Relaxed structures from a DFT study of an adlayer of acac on Sc/Si-terminated ScSi(010) (axes c < a < b)

They can include metastable forms and reference structures, such as a clean host or a free molecule. Learned potentials proposed many of the starting structures, and made any amorphous part.

A slab (C20H28O8Sc44Si44), relaxed in rev-vdW-DF2 with the first 44 atoms held:
144
Lattice="13.552 0 0 -4.034 11.804 0 0 0 27.5" pbc="T T F"
Sc 0.741 0.536 6
Sc 8.998 1.61 6
Sc 3.703 2.683 6
Sc 11.96 3.756 6
Sc 6.666 4.829 6
Sc 1.371 5.902 6
Sc 9.628 6.975 6
Sc 4.334 8.048 6
Sc -0.961 9.121 6
Sc 7.296 10.194 6
Sc 2.001 11.267 6
Si 3.388 0 6.562
Si 11.645 1.073 6.562
Si 6.35 2.146 6.562
Si 1.056 3.219 6.562
Si 9.313 4.292 6.562
Si 4.018 5.365 6.562
Si -1.276 6.439 6.562
Si 6.981 7.512 6.562
Si 1.686 8.585 6.562
Si 9.943 9.658 6.562
Si 4.649 10.731 6.562
Si 10.164 0 8.182
Si 4.869 1.073 8.182
Si -0.425 2.146 8.182
Si 7.832 3.219 8.182
Si 2.537 4.292 8.182
Si 10.794 5.365 8.182
Si 5.5 6.439 8.182
Si 0.205 7.512 8.182
Si 8.462 8.585 8.182
Si 3.167 9.658 8.182
Si -2.127 10.731 8.182
Sc 7.517 0.536 8.744
Sc 2.222 1.61 8.744
Sc 10.479 2.683 8.744
Sc 5.184 3.756 8.744
Sc -0.11 4.829 8.744
Sc 8.147 5.902 8.744
Sc 2.852 6.975 8.744
Sc -2.442 8.048 8.744
Sc 5.815 9.121 8.744
Sc 0.52 10.194 8.744
Sc 8.777 11.267 8.744
Sc 10.175 0 10.939
Sc 4.872 1.079 10.938
Sc -0.428 2.146 10.95
Sc 7.83 3.211 10.93
Sc 2.531 4.298 10.948
Sc 10.796 5.362 10.943
Sc 5.49 6.438 10.935
Sc 0.201 7.509 10.937
Sc 8.466 8.582 10.929
Sc 3.176 9.657 10.929
Sc -2.126 10.731 10.936
Si 7.522 0.531 11.497
Si 2.221 1.613 11.496
Si 10.485 2.687 11.508
Si 5.178 3.755 11.499
Si -0.121 4.835 11.525
Si 8.149 5.895 11.478
Si 2.846 6.976 11.505
Si -2.445 8.042 11.525
Si 5.823 9.121 11.498
Si 0.527 10.197 11.472
Si 8.784 11.261 11.513
Si 8.999 1.611 13.069
Si 6.661 4.832 13.058
Si 9.601 6.946 13.092
Si 4.32 8.078 13.096
Si -0.934 9.139 13.106
Si 7.315 10.167 13.105
Si 2.005 11.274 13.134
Si 0.743 0.529 13.151
Si 3.703 2.696 13.152
Si 11.949 3.758 13.159
Si 1.362 5.913 13.171
Sc 3.394 0.002 13.567
Sc 1.055 3.211 13.579
Sc 1.686 8.606 13.569
Sc 11.612 1.041 13.747
Sc 6.38 2.171 13.722
Sc 4.053 5.413 13.744
Sc 6.961 7.49 13.714
Sc 9.957 9.62 13.74
Sc 4.68 10.756 13.728
Sc 9.263 4.271 13.75
Sc -1.31 6.466 13.785
O 11.3 0.884 15.741
O 6.54 2.342 15.727
O 8.891 4.115 15.732
O 4.351 5.73 15.727
O 6.766 7.383 15.711
O 10.337 9.347 15.691
O 4.886 10.987 15.722
O -1.559 6.825 15.759
H 4.129 2.93 16.684
H 11.452 3.35 16.74
H 1.997 6.439 16.706
H 9.21 6.502 16.728
H 7.093 9.824 16.686
C 10.705 1.358 16.777
C 6.252 3.064 16.751
C 8.276 4.58 16.76
C 4.122 6.458 16.762
C 6.211 7.886 16.752
H 2.504 11.54 16.757
C 4.627 11.678 16.773
C -2.735 9.423 16.881
C -1.471 7.21 16.983
H -2.567 11.543 17.082
C 9.489 0.881 17.295
C 7.06 4.089 17.264
C 4.981 7.444 17.276
C 4.936 2.753 17.416
H 0.006 5.71 17.407
C 2.796 6.219 17.435
C 6.958 9.009 17.418
C 11.4 2.51 17.454
C 8.95 5.726 17.464
C -1.96 8.426 17.501
C 3.33 11.346 17.463
C -3.043 10.701 17.618
H 9.425 10.898 17.589
H 4.901 1.685 17.685
H 12.436 2.223 17.697
H 2.696 5.154 17.696
H 7.965 8.659 17.698
H 3.31 10.269 17.697
H 9.893 5.368 17.907
C -0.803 6.24 17.928
H 6.665 4.613 18.135
H 9.118 1.391 18.184
H -1.532 5.475 18.245
H 4.631 7.96 18.17
H 4.758 3.363 18.311
H 8.327 6.157 18.258
H 2.65 6.832 18.333
H 6.443 9.399 18.305
H 7.207 0.124 18.379
H 10.886 2.838 18.367
H -1.71 8.615 18.546
H -2.692 10.693 18.657
H -0.413 6.73 18.83

A slab (C20H28O8Sc44Si44), relaxed in rev-vdW-DF2 with the first 44 atoms held:
144
Lattice="13.552 0 0 -4.034 11.804 0 0 0 27.5" pbc="T T F"
Sc 0.741 0.536 6
Sc 8.998 1.61 6
Sc 3.703 2.683 6
Sc 11.96 3.756 6
Sc 6.666 4.829 6
Sc 1.371 5.902 6
Sc 9.628 6.975 6
Sc 4.334 8.048 6
Sc -0.961 9.121 6
Sc 7.296 10.194 6
Sc 2.001 11.267 6
Si 3.388 0 6.562
Si 11.645 1.073 6.562
Si 6.35 2.146 6.562
Si 1.056 3.219 6.562
Si 9.313 4.292 6.562
Si 4.018 5.365 6.562
Si -1.276 6.439 6.562
Si 6.981 7.512 6.562
Si 1.686 8.585 6.562
Si 9.943 9.658 6.562
Si 4.649 10.731 6.562
Si 10.164 0 8.182
Si 4.869 1.073 8.182
Si -0.425 2.146 8.182
Si 7.832 3.219 8.182
Si 2.537 4.292 8.182
Si 10.794 5.365 8.182
Si 5.5 6.439 8.182
Si 0.205 7.512 8.182
Si 8.462 8.585 8.182
Si 3.167 9.658 8.182
Si -2.127 10.731 8.182
Sc 7.517 0.536 8.744
Sc 2.222 1.61 8.744
Sc 10.479 2.683 8.744
Sc 5.184 3.756 8.744
Sc -0.11 4.829 8.744
Sc 8.147 5.902 8.744
Sc 2.852 6.975 8.744
Sc -2.442 8.048 8.744
Sc 5.815 9.121 8.744
Sc 0.52 10.194 8.744
Sc 8.777 11.267 8.744
Sc 4.865 1.071 10.933
Sc -0.432 2.152 10.944
Sc 7.821 3.21 10.942
Sc 2.525 4.295 10.939
Sc 10.79 5.362 10.934
Sc 5.497 6.438 10.935
Sc 0.218 7.514 10.932
Sc 8.465 8.587 10.939
Sc 3.174 9.653 10.942
Sc 6.125 11.799 10.941
Sc -2.132 10.738 10.95
Si 7.519 0.534 11.505
Si 2.211 1.607 11.503
Si 10.467 2.681 11.51
Si 5.178 3.757 11.489
Si -0.12 4.832 11.505
Si 8.134 5.89 11.503
Si 2.863 6.973 11.515
Si -2.413 8.069 11.451
Si 5.821 9.108 11.508
Si 0.517 10.191 11.501
Si 8.776 11.269 11.51
Si 9.672 6.985 12.999
Si 8.985 1.614 13.15
Si 3.691 2.689 13.067
Si 11.95 3.763 13.15
Si 6.628 4.824 13.117
Si 1.343 5.931 13.106
Si 4.376 8.02 13.132
Si -0.97 9.129 13.132
Si 7.274 10.2 13.118
Si 1.995 11.269 13.067
Si 0.737 0.54 13.152
Sc 11.637 1.071 13.579
Sc -1.294 6.46 13.6
Sc 3.416 0.03 13.737
Sc 6.303 2.126 13.736
Sc 1.073 3.253 13.741
Sc 3.977 5.345 13.737
Sc 7.065 7.487 13.696
Sc 1.715 8.61 13.729
Sc 4.607 10.706 13.745
Sc 9.274 4.339 13.751
Sc 9.913 9.634 13.768
H -2.443 7.461 15.572
O 3.623 0.244 15.73
O 5.984 1.973 15.72
O 1.305 3.481 15.739
O 9.165 4.8 15.726
O 3.676 5.222 15.73
O 1.905 8.845 15.72
O 9.419 9.091 15.662
O 4.267 10.565 15.736
H 11.479 5.66 15.823
C 9.382 6.103 15.756
C 8.294 7.016 16.037
C 10.811 6.512 16.063
C 8.384 8.413 16.116
H 7.032 10.089 16.212
H 7.379 6.54 16.411
H 1.26 0.871 16.807
C 3.383 0.916 16.798
H 8.535 1.184 16.77
C 5.422 2.412 16.788
H -1.045 3.764 16.816
C 1.058 4.175 16.792
H 6.044 4.436 16.784
C 3.097 5.683 16.779
H 3.972 7.627 16.757
C 7.323 9.218 16.819
H -0.485 9.399 16.754
C 1.64 9.532 16.773
C 3.682 11.021 16.785
H 6.426 8.626 17.049
H 10.925 6.7 17.148
C 4.225 1.908 17.327
C 1.879 5.2 17.295
C 2.467 10.537 17.301
C 8.42 0.35 17.483
C 2.084 0.594 17.487
C 6.115 3.566 17.459
C -0.207 3.812 17.53
C 3.811 6.809 17.479
C 0.342 9.193 17.456
H 7.187 3.35 17.573
H 0.319 8.112 17.672
H -2.028 11.313 17.652
H 9.434 0.026 17.772
H 4.802 6.459 17.811
H 7.744 9.597 17.768
H -0.099 2.802 17.959
H 3.873 2.394 18.238
H 1.524 5.689 18.203
H 2.097 11.037 18.196
H -0.447 4.515 18.337
H 3.258 7.195 18.344
H 7.883 0.701 18.372
H 1.965 1.126 18.44
H 5.671 3.822 18.43
H 0.185 9.761 18.381

A slab (C25H35O10Sc44Si44), relaxed in rev-vdW-DF2 with the first 44 atoms held:
158
Lattice="13.552 0 0 -4.034 11.804 0 0 0 27.5" pbc="T T F"
Sc 0.741 0.536 6
Sc 8.998 1.61 6
Sc 3.703 2.683 6
Sc 11.96 3.756 6
Sc 6.666 4.829 6
Sc 1.371 5.902 6
Sc 9.628 6.975 6
Sc 4.334 8.048 6
Sc -0.961 9.121 6
Sc 7.296 10.194 6
Sc 2.001 11.267 6
Si 3.388 0 6.562
Si 11.645 1.073 6.562
Si 6.35 2.146 6.562
Si 1.056 3.219 6.562
Si 9.313 4.292 6.562
Si 4.018 5.365 6.562
Si -1.276 6.439 6.562
Si 6.981 7.512 6.562
Si 1.686 8.585 6.562
Si 9.943 9.658 6.562
Si 4.649 10.731 6.562
Si 10.164 0 8.182
Si 4.869 1.073 8.182
Si -0.425 2.146 8.182
Si 7.832 3.219 8.182
Si 2.537 4.292 8.182
Si 10.794 5.365 8.182
Si 5.5 6.439 8.182
Si 0.205 7.512 8.182
Si 8.462 8.585 8.182
Si 3.167 9.658 8.182
Si -2.127 10.731 8.182
Sc 7.517 0.536 8.744
Sc 2.222 1.61 8.744
Sc 10.479 2.683 8.744
Sc 5.184 3.756 8.744
Sc -0.11 4.829 8.744
Sc 8.147 5.902 8.744
Sc 2.852 6.975 8.744
Sc -2.442 8.048 8.744
Sc 5.815 9.121 8.744
Sc 0.52 10.194 8.744
Sc 8.777 11.267 8.744
Sc 10.149 0.007 10.938
Sc 4.886 1.07 10.94
Sc -0.43 2.155 10.928
Sc 2.532 4.292 10.928
Sc 5.498 6.44 10.923
Sc 8.464 8.585 10.92
Sc 3.157 9.668 10.941
Sc -2.122 10.722 10.93
Sc 7.845 3.213 10.952
Sc 10.802 5.361 10.959
Sc 0.19 7.51 10.951
Si 7.52 0.541 11.546
Si 2.227 1.609 11.473
Si 10.481 2.672 11.535
Si 5.198 3.76 11.495
Si -0.109 4.822 11.529
Si 8.153 5.908 11.488
Si 2.839 6.968 11.483
Si -2.445 8.053 11.522
Si 5.804 9.123 11.49
Si 0.517 10.201 11.521
Si 8.774 11.272 11.472
Si 0.743 0.533 13.036
Si 3.704 2.685 13.041
Si 7.294 10.197 13.038
Si 11.984 3.718 13.131
Si 6.689 4.859 13.086
Si 9.607 7.004 13.104
Si 4.31 8.025 13.079
Si 8.999 1.6 13.171
Si 1.369 5.891 13.15
Si -0.97 9.129 13.155
Si 2.003 11.282 13.169
Sc 1.687 8.58 13.577
Sc 4.035 5.355 13.714
Sc 6.972 7.551 13.718
Sc 9.915 9.697 13.748
Sc 3.37 0.038 13.752
Sc 11.681 1.022 13.773
Sc 6.316 2.208 13.804
Sc 1.093 3.172 13.767
Sc 9.332 4.32 13.758
Sc -1.32 6.412 13.781
Sc 4.676 10.679 13.78
O 3.067 0.335 15.712
O 11.822 0.535 15.723
O 5.895 2.58 15.749
O 1.244 2.725 15.723
O 9.489 4.492 15.743
O 4.168 5.013 15.676
O 6.712 7.832 15.681
O 9.623 9.959 15.716
O 4.77 10.137 15.733
O -1.656 6.213 15.76
C 3.837 4.559 16.831
C 6.132 7.605 16.804
C 4.45 9.513 16.813
H 2.427 10.2 16.84
C 11.525 0.001 16.854
C 2.51 0.194 16.862
C 0.959 2.208 16.866
C 5.345 2.522 16.911
H 1.845 5.258 16.884
H 6.49 5.519 16.854
C 9.052 9.802 16.856
H 9.523 0.695 16.968
H -1.017 2.993 16.978
C 9.717 4.503 17.006
C -1.807 6.031 17.022
H 9.366 7.7 16.96
H -1.345 9.891 16.968
H 5.551 0.433 17.165
H 8.6 2.72 17.341
C 5.096 8.385 17.343
C 1.56 1.064 17.419
C 4.407 3.43 17.434
C 8.086 10.659 17.404
C 2.744 5.319 17.523
C 6.598 6.381 17.533
C 10.42 0.679 17.611
C -0.133 2.903 17.63
C 10.753 5.231 17.619
H 0.205 6.423 17.645
H 3.019 6.385 17.584
C 9.464 8.577 17.62
C 3.26 10.059 17.552
C -1.123 10.758 17.614
C 5.747 1.344 17.749
H -0.855 7.829 17.689
H 10.699 1.726 17.802
C 8.777 3.679 17.846
H 7.671 6.475 17.761
H -0.035 10.756 17.786
H 6.833 1.379 17.933
H 0.177 3.932 17.873
H 7.796 4.173 17.914
C -0.814 6.748 17.901
H 10.529 8.647 17.889
H 3.5 11.057 17.949
H 4.699 8.03 18.295
H 1.178 0.769 18.396
H 4.026 3.185 18.426
H 2.935 9.414 18.379
H 7.693 10.354 18.374
H 2.512 4.931 18.524
H 6.042 6.19 18.46
H 8.876 8.425 18.534
H 10.183 0.182 18.561
H -0.406 2.381 18.556
H -1.644 10.649 18.574
H 5.217 1.294 18.708
H 10.797 5.162 18.707
H 9.157 3.508 18.862
H -0.991 6.581 18.971

A slab (C25H35O10Sc44Si44), relaxed in rev-vdW-DF2 with the first 44 atoms held:
158
Lattice="13.552 0 0 -4.034 11.804 0 0 0 27.5" pbc="T T F"
Sc 0.741 0.536 6
Sc 8.998 1.61 6
Sc 3.703 2.683 6
Sc 11.96 3.756 6
Sc 6.666 4.829 6
Sc 1.371 5.902 6
Sc 9.628 6.975 6
Sc 4.334 8.048 6
Sc -0.961 9.121 6
Sc 7.296 10.194 6
Sc 2.001 11.267 6
Si 3.388 0 6.562
Si 11.645 1.073 6.562
Si 6.35 2.146 6.562
Si 1.056 3.219 6.562
Si 9.313 4.292 6.562
Si 4.018 5.365 6.562
Si -1.276 6.439 6.562
Si 6.981 7.512 6.562
Si 1.686 8.585 6.562
Si 9.943 9.658 6.562
Si 4.649 10.731 6.562
Si 10.164 0 8.182
Si 4.869 1.073 8.182
Si -0.425 2.146 8.182
Si 7.832 3.219 8.182
Si 2.537 4.292 8.182
Si 10.794 5.365 8.182
Si 5.5 6.439 8.182
Si 0.205 7.512 8.182
Si 8.462 8.585 8.182
Si 3.167 9.658 8.182
Si -2.127 10.731 8.182
Sc 7.517 0.536 8.744
Sc 2.222 1.61 8.744
Sc 10.479 2.683 8.744
Sc 5.184 3.756 8.744
Sc -0.11 4.829 8.744
Sc 8.147 5.902 8.744
Sc 2.852 6.975 8.744
Sc -2.442 8.048 8.744
Sc 5.815 9.121 8.744
Sc 0.52 10.194 8.744
Sc 8.777 11.267 8.744
Sc 10.151 0.008 10.938
Sc 4.888 1.071 10.941
Sc -0.428 2.156 10.929
Sc 2.534 4.293 10.928
Sc 5.5 6.441 10.924
Sc 8.465 8.586 10.92
Sc 3.158 9.669 10.942
Sc -2.121 10.723 10.931
Sc 7.846 3.214 10.952
Sc 10.803 5.361 10.959
Sc 0.192 7.511 10.951
Si 7.522 0.542 11.547
Si 2.229 1.61 11.473
Si 10.482 2.673 11.535
Si 5.2 3.761 11.495
Si -0.107 4.823 11.529
Si 8.154 5.909 11.488
Si 2.84 6.97 11.483
Si -2.443 8.054 11.522
Si 5.806 9.124 11.491
Si 0.518 10.202 11.522
Si 8.776 11.274 11.472
Si 0.745 0.534 13.036
Si 3.706 2.687 13.042
Si 7.296 10.199 13.038
Si 11.986 3.719 13.13
Si 6.691 4.859 13.086
Si 9.609 7.005 13.104
Si 4.312 8.027 13.08
Si 9.001 1.601 13.172
Si 1.372 5.892 13.15
Si -0.968 9.13 13.155
Si 2.006 11.283 13.17
Sc 1.689 8.581 13.578
Sc 4.037 5.356 13.715
Sc 6.975 7.552 13.718
Sc 3.373 0.039 13.752
Sc 11.684 1.024 13.774
Sc 6.317 2.209 13.806
Sc 1.095 3.173 13.769
Sc 9.334 4.321 13.759
Sc -1.318 6.413 13.781
Sc 9.917 9.697 13.751
Sc 4.68 10.681 13.783
O 3.074 0.338 15.712
O 11.835 0.543 15.723
O 1.254 2.732 15.725
O 9.492 4.493 15.743
O 4.177 5.023 15.677
O 6.721 7.838 15.68
O 9.63 9.961 15.719
O 4.787 10.149 15.737
O 5.896 2.583 15.751
O -1.653 6.214 15.759
C 3.856 4.578 16.838
C 6.157 7.623 16.814
C 4.488 9.542 16.833
C 11.547 0.019 16.861
C 2.526 0.205 16.868
C 0.979 2.222 16.874
C 5.354 2.534 16.917
H 1.871 5.296 16.908
H 6.498 5.535 16.874
C 9.069 9.816 16.866
H 2.467 10.231 16.9
H 9.548 0.716 16.988
H -0.991 3.02 17
C 9.72 4.505 17.006
C -1.803 6.033 17.021
H 9.396 7.716 16.984
H -1.325 9.903 16.985
H 5.571 0.445 17.178
H 8.605 2.723 17.345
C 1.583 1.08 17.427
C 4.425 3.449 17.442
C 5.136 8.415 17.363
C 8.111 10.681 17.415
C 2.776 5.351 17.538
C 6.626 6.4 17.544
C 10.452 0.707 17.622
C -0.103 2.924 17.645
C 10.757 5.234 17.619
H 0.21 6.423 17.642
H 3.062 6.414 17.592
C 9.487 8.598 17.638
C 3.319 10.108 17.591
C -1.1 10.774 17.624
H -0.849 7.83 17.685
C 5.758 1.36 17.759
H 10.732 1.757 17.797
C 8.779 3.684 17.848
H 7.703 6.486 17.753
H -0.011 10.774 17.789
H 6.843 1.401 17.949
H 0.216 3.95 17.886
H 7.798 4.177 17.914
C -0.81 6.75 17.899
H 10.55 8.677 17.911
H 3.571 11.117 17.955
H 4.755 8.074 18.326
H 1.21 0.791 18.411
H 4.052 3.212 18.439
H 3.018 9.485 18.443
H 7.726 10.386 18.392
H 2.55 4.969 18.542
H 6.083 6.221 18.482
H 10.223 0.223 18.581
H -0.373 2.404 18.573
H 8.897 8.449 18.552
H -1.614 10.671 18.588
H 5.224 1.31 18.716
H 10.8 5.166 18.707
H 9.158 3.516 18.865
H -0.986 6.585 18.969

A slab (C25H35O10Sc44Si44), relaxed in rev-vdW-DF2 with the first 44 atoms held:
158
Lattice="13.552 0 0 -4.034 11.804 0 0 0 27.5" pbc="T T F"
Sc 0.741 0.536 6
Sc 8.998 1.61 6
Sc 3.703 2.683 6
Sc 11.96 3.756 6
Sc 6.666 4.829 6
Sc 1.371 5.902 6
Sc 9.628 6.975 6
Sc 4.334 8.048 6
Sc -0.961 9.121 6
Sc 7.296 10.194 6
Sc 2.001 11.267 6
Si 3.388 0 6.562
Si 11.645 1.073 6.562
Si 6.35 2.146 6.562
Si 1.056 3.219 6.562
Si 9.313 4.292 6.562
Si 4.018 5.365 6.562
Si -1.276 6.439 6.562
Si 6.981 7.512 6.562
Si 1.686 8.585 6.562
Si 9.943 9.658 6.562
Si 4.649 10.731 6.562
Si 10.164 0 8.182
Si 4.869 1.073 8.182
Si -0.425 2.146 8.182
Si 7.832 3.219 8.182
Si 2.537 4.292 8.182
Si 10.794 5.365 8.182
Si 5.5 6.439 8.182
Si 0.205 7.512 8.182
Si 8.462 8.585 8.182
Si 3.167 9.658 8.182
Si -2.127 10.731 8.182
Sc 7.517 0.536 8.744
Sc 2.222 1.61 8.744
Sc 10.479 2.683 8.744
Sc 5.184 3.756 8.744
Sc -0.11 4.829 8.744
Sc 8.147 5.902 8.744
Sc 2.852 6.975 8.744
Sc -2.442 8.048 8.744
Sc 5.815 9.121 8.744
Sc 0.52 10.194 8.744
Sc 8.777 11.267 8.744
Sc 4.882 1.077 10.94
Sc -0.42 2.148 10.942
Sc 7.83 3.214 10.932
Sc 2.534 4.302 10.95
Sc 10.791 5.365 10.938
Sc 5.479 6.441 10.946
Sc 0.201 7.515 10.94
Sc 8.45 8.584 10.932
Sc 3.172 9.659 10.942
Sc -2.126 10.73 10.929
Sc 6.142 11.799 10.941
Si 7.527 0.533 11.493
Si 2.232 1.609 11.498
Si 10.489 2.688 11.495
Si 5.181 3.747 11.503
Si -0.116 4.842 11.514
Si 8.137 5.901 11.479
Si 2.835 6.99 11.529
Si -2.457 8.044 11.497
Si 5.809 9.121 11.521
Si 0.534 10.199 11.505
Si 8.788 11.256 11.507
Si -0.972 9.122 13.045
Si 0.752 0.526 13.12
Si 9.004 1.613 13.067
Si 3.713 2.671 13.133
Si 11.957 3.772 13.136
Si 6.662 4.823 13.065
Si 9.589 6.966 13.083
Si 4.296 8.085 13.126
Si 7.319 10.165 13.108
Si 2.038 11.29 13.101
Si 1.353 5.922 13.16
Sc 1.058 3.216 13.579
Sc 11.639 1.058 13.707
Sc 9.284 4.284 13.717
Sc 4.042 5.374 13.74
Sc -0.638 11.778 13.726
Sc 6.396 2.167 13.799
Sc -1.314 6.484 13.794
Sc 6.934 7.48 13.757
Sc 1.629 8.637 13.825
Sc 9.969 9.628 13.786
Sc 4.701 10.775 13.794
O -0.501 11.412 15.65
O 11.516 1.003 15.699
O 8.995 4.197 15.684
O 4.293 5.356 15.721
O -1.536 6.907 15.729
O 6.555 7.223 15.71
O 10.226 9.355 15.738
O 6.699 2.289 15.8
O 1.289 8.997 15.756
O 5.095 11.086 15.754
C 11.034 1.371 16.83
H 11.685 3.386 16.795
H 9.201 6.49 16.829
C 8.536 4.47 16.852
C 6.161 7.376 16.923
C -0.386 11.29 16.93
C 5.066 11.554 16.95
C 6.798 2.644 17.027
C 4.306 5.66 16.967
C -1.532 7.213 16.985
C -3.031 9.279 16.993
C 1.15 9.256 17.017
H 6.833 9.387 17.133
H 9.697 11.23 17.309
H 3.325 1.536 17.404
H 2.292 5.102 17.414
H 0.166 5.974 17.375
H 3.062 10.94 17.384
H 1.87 0.554 17.464
C 9.941 0.758 17.455
C 11.735 2.527 17.487
C 7.569 3.712 17.514
C 9.149 5.651 17.539
C 5.153 6.619 17.545
H 5.675 0.913 17.633
H -0.749 2.289 17.627
C -2.208 8.295 17.569
H 2.967 8.283 17.585
C 0.389 10.307 17.564
C 2.94 0.553 17.718
H 3.483 3.844 17.74
C 6.876 8.442 17.7
C 3.303 4.928 17.818
H 10.184 5.415 17.824
H 7.938 8.168 17.779
C -0.781 6.248 17.865
H 1.523 7.336 17.899
C 1.928 8.357 17.938
C 9.867 10.308 17.883
C 4.052 10.937 17.865
C 5.982 1.883 18.038
H -1.349 5.309 17.967
H 4.324 9.881 18.023
H 8.876 9.962 18.213
H 5.077 2.457 18.292
H 8.595 5.948 18.439
H 9.704 1.112 18.459
H 11.29 2.803 18.451
H 7.392 3.978 18.558
H 4.997 6.817 18.606
H -2.066 8.394 18.647
H 6.465 8.592 18.707
H 0.393 10.355 18.655
H 3.06 0.445 18.805
H -3.088 10.52 18.779
H 3.995 11.438 18.839
H 3.331 5.228 18.873
H -0.584 6.646 18.869
H 6.543 1.738 18.973
H 1.915 8.702 18.981

A slab (C25H35O10Sc44Si44), relaxed in rev-vdW-DF2 with the first 44 atoms held:
158
Lattice="13.552 0 0 -4.034 11.804 0 0 0 27.5" pbc="T T F"
Sc 0.741 0.536 6
Sc 8.998 1.61 6
Sc 3.703 2.683 6
Sc 11.96 3.756 6
Sc 6.666 4.829 6
Sc 1.371 5.902 6
Sc 9.628 6.975 6
Sc 4.334 8.048 6
Sc -0.961 9.121 6
Sc 7.296 10.194 6
Sc 2.001 11.267 6
Si 3.388 0 6.562
Si 11.645 1.073 6.562
Si 6.35 2.146 6.562
Si 1.056 3.219 6.562
Si 9.313 4.292 6.562
Si 4.018 5.365 6.562
Si -1.276 6.439 6.562
Si 6.981 7.512 6.562
Si 1.686 8.585 6.562
Si 9.943 9.658 6.562
Si 4.649 10.731 6.562
Si 10.164 0 8.182
Si 4.869 1.073 8.182
Si -0.425 2.146 8.182
Si 7.832 3.219 8.182
Si 2.537 4.292 8.182
Si 10.794 5.365 8.182
Si 5.5 6.439 8.182
Si 0.205 7.512 8.182
Si 8.462 8.585 8.182
Si 3.167 9.658 8.182
Si -2.127 10.731 8.182
Sc 7.517 0.536 8.744
Sc 2.222 1.61 8.744
Sc 10.479 2.683 8.744
Sc 5.184 3.756 8.744
Sc -0.11 4.829 8.744
Sc 8.147 5.902 8.744
Sc 2.852 6.975 8.744
Sc -2.442 8.048 8.744
Sc 5.815 9.121 8.744
Sc 0.52 10.194 8.744
Sc 8.777 11.267 8.744
Sc 10.15 0.007 10.938
Sc 4.887 1.07 10.94
Sc -0.429 2.155 10.928
Sc 2.534 4.292 10.929
Sc 5.499 6.44 10.924
Sc 8.464 8.585 10.92
Sc 3.158 9.667 10.941
Sc -2.121 10.723 10.93
Sc 7.846 3.213 10.952
Sc 10.803 5.361 10.959
Sc 0.192 7.51 10.951
Si 7.521 0.541 11.545
Si 2.228 1.609 11.473
Si 10.482 2.672 11.535
Si 5.199 3.761 11.496
Si -0.107 4.822 11.529
Si 8.154 5.908 11.488
Si 2.84 6.968 11.483
Si -2.444 8.053 11.521
Si 5.805 9.122 11.49
Si 0.518 10.201 11.521
Si 8.775 11.272 11.472
Si 0.744 0.533 13.036
Si 3.705 2.685 13.042
Si 7.295 10.197 13.038
Si 11.985 3.718 13.131
Si 6.691 4.859 13.087
Si 9.608 7.005 13.104
Si 4.311 8.024 13.079
Si 9.001 1.6 13.171
Si 1.372 5.89 13.15
Si -0.969 9.13 13.154
Si 2.004 11.281 13.168
Sc 1.688 8.579 13.576
Sc 4.036 5.353 13.718
Sc 6.973 7.552 13.719
Sc 9.917 9.697 13.747
Sc 3.372 0.038 13.752
Sc 11.682 1.021 13.774
Sc 6.32 2.206 13.801
Sc 1.094 3.172 13.767
Sc 9.335 4.321 13.761
Sc -1.317 6.414 13.778
Sc 4.676 10.68 13.775
O 3.075 0.339 15.713
O 11.812 0.525 15.724
O 5.917 2.578 15.748
O 1.239 2.721 15.722
O 9.504 4.505 15.744
O 4.169 4.997 15.679
O 6.714 7.834 15.684
O 9.63 9.961 15.717
O 4.756 10.125 15.728
O -1.642 6.226 15.757
C 3.847 4.538 16.835
C 6.126 7.599 16.801
C 4.414 9.48 16.787
H 2.392 10.175 16.756
C 7.475 11.784 16.848
C 2.518 0.197 16.864
H 9.505 0.674 16.948
C 0.952 2.2 16.863
C 5.378 2.52 16.915
H 1.844 5.206 16.89
H 6.5 5.516 16.862
C 9.057 9.797 16.854
H 12.518 2.96 16.967
C 9.738 4.513 17.006
C -1.785 6.039 17.02
H 9.384 7.698 16.961
H -1.318 9.896 16.976
H 5.571 0.432 17.182
H 8.619 2.732 17.34
C 5.069 8.361 17.325
C 1.561 1.061 17.418
C 4.434 3.419 17.44
C 8.079 10.643 17.398
C 2.743 5.282 17.528
C 6.602 6.383 17.537
C 3.19 9.992 17.498
C 10.393 0.643 17.603
C -0.15 2.884 17.622
C 10.776 5.24 17.618
H 0.232 6.447 17.615
H 3.001 6.352 17.588
C 9.479 8.576 17.619
C -1.106 10.766 17.62
H -0.845 7.837 17.704
C 5.797 1.346 17.751
H 10.671 1.685 17.82
C 8.801 3.689 17.849
H 7.674 6.486 17.764
H -0.018 10.775 17.795
H 6.889 1.369 17.898
H 0.145 3.917 17.862
H 7.822 4.185 17.927
C -0.787 6.753 17.895
H 10.544 8.655 17.884
H 3.413 10.965 17.962
H 4.658 7.993 18.267
H 2.826 9.304 18.272
H 1.179 0.763 18.395
H 4.061 3.173 18.434
H 7.682 10.331 18.365
H 10.142 0.127 18.539
H -0.419 2.362 18.549
H 2.518 4.891 18.529
H 6.046 6.192 18.464
H 8.896 8.423 18.536
H -1.628 10.656 18.579
H 5.297 1.309 18.727
H 10.824 5.167 18.706
H 9.187 3.511 18.862
H -0.943 6.565 18.965
